Relaxed crystal structures

K2AgVS4 (Fddd), relaxed in PBE:
{"group": "Fddd", "origin": 2, "cell": {"a": 5.816, "b": 13.251, "c": 22.73}, "sites": [["K", "16g", 0.125, 0.125, 0.4449], ["Ag", "8a", 0.125, 0.125, 0.125], ["V", "8b", 0.125, 0.125, 0.625], ["S", "32h", 0.0779, 0.2758, 0.9315]]}

K2AgTaS4 (Fddd), relaxed in PBE:
{"group": "Fddd", "origin": 2, "cell": {"a": 5.972, "b": 13.535, "c": 23.145}, "sites": [["K", "16g", 0.125, 0.125, 0.4451], ["Ag", "8a", 0.125, 0.125, 0.125], ["Ta", "8b", 0.125, 0.125, 0.625], ["S", "32h", 0.0882, 0.2734, 0.9326]]}

CsGaS2 (Fddd), relaxed in PBE:
{"group": "Fddd", "origin": 2, "cell": {"a": 5.985, "b": 14.239, "c": 24.9}, "sites": [["Cs", "16g", 0.125, 0.125, 0.4469], ["Ga", "8a", 0.125, 0.125, 0.125], ["Ga", "8b", 0.125, 0.125, 0.625], ["S", "32h", 0.124, 0.2864, 0.9244]]}

CsAgCl2 (Fddd), relaxed in PBE:
{"group": "Fddd", "origin": 2, "cell": {"a": 5.796, "b": 15.02, "c": 25.447}, "sites": [["Cs", "16g", 0.125, 0.125, 0.4492], ["Ag", "8a", 0.125, 0.125, 0.125], ["Ag", "8b", 0.125, 0.125, 0.625], ["Cl", "32h", 0.1188, 0.2633, 0.9311]]}

CsNaCl2 (Fddd), relaxed in PBE:
{"group": "Fddd", "origin": 2, "cell": {"a": 6.287, "b": 15.103, "c": 24.623}, "sites": [["Cs", "16g", 0.125, 0.125, 0.4455], ["Na", "8a", 0.125, 0.125, 0.125], ["Na", "8b", 0.125, 0.125, 0.625], ["Cl", "32h", 0.1152, 0.2636, 0.9282]]}

CsAlS2 (Fddd), relaxed in PBE:
{"group": "Fddd", "origin": 2, "cell": {"a": 5.825, "b": 14.277, "c": 25.086}, "sites": [["Cs", "16g", 0.125, 0.125, 0.4481], ["Al", "8a", 0.125, 0.125, 0.125], ["Al", "8b", 0.125, 0.125, 0.625], ["S", "32h", 0.1242, 0.2873, 0.9234]]}

LuCl3 (Immm), relaxed in PBE:
{"group": "Immm", "cell": {"a": 3.871, "b": 5.195, "c": 13.084}, "sites": [["Lu", "2a", 0, 0, 0], ["Cl", "2d", 0.5, 0, 0.5], ["Cl", "4j", 0.5, 0, 0.1341]]}

SrHfCl6 (Fddd), relaxed in PBE:
{"group": "Fddd", "origin": 2, "cell": {"a": 8.2, "b": 25.213, "c": 10.761}, "sites": [["Cl", "16g", 0.125, 0.125, 0.3962], ["Sr", "8a", 0.125, 0.125, 0.125], ["Hf", "8b", 0.125, 0.125, 0.625], ["Cl", "32h", 0.4107, 0.1941, 0.1238]]}

BaHfCl6 (Fddd), relaxed in PBE:
{"group": "Fddd", "origin": 2, "cell": {"a": 8.604, "b": 24.414, "c": 11.094}, "sites": [["Cl", "16g", 0.125, 0.125, 0.4027], ["Ba", "8a", 0.125, 0.125, 0.125], ["Hf", "8b", 0.125, 0.125, 0.625], ["Cl", "32h", 0.4213, 0.1965, 0.1223]]}

Rb2LuCl5 (Fddd), relaxed in PBE:
{"group": "Fddd", "origin": 2, "cell": {"a": 5.254, "b": 17.578, "c": 28.182}, "sites": [["Rb", "16g", 0.125, 0.125, 0.2484], ["Cl", "8a", 0.125, 0.125, 0.125], ["Lu", "8b", 0.125, 0.125, 0.625], ["Cl", "32h", 0.1502, 0.2255, 0.6917]]}

Cs2LuCl5 (Fddd), relaxed in PBE:
{"group": "Fddd", "origin": 2, "cell": {"a": 5.283, "b": 18.534, "c": 28.661}, "sites": [["Cs", "16g", 0.125, 0.125, 0.2527], ["Cl", "8a", 0.125, 0.125, 0.125], ["Lu", "8b", 0.125, 0.125, 0.625], ["Cl", "32h", 0.1374, 0.2211, 0.6904]]}

BaHfCl6 (R-3), relaxed in PBE:
{"group": "R-3", "cell": {"a": 6.889, "c": 19.071}, "sites": [["Hf", "3a", 0, 0, 0], ["Ba", "3b", 0, 0, 0.5], ["Cl", "18f", 0.3054, 0.28, 0.0744]]}
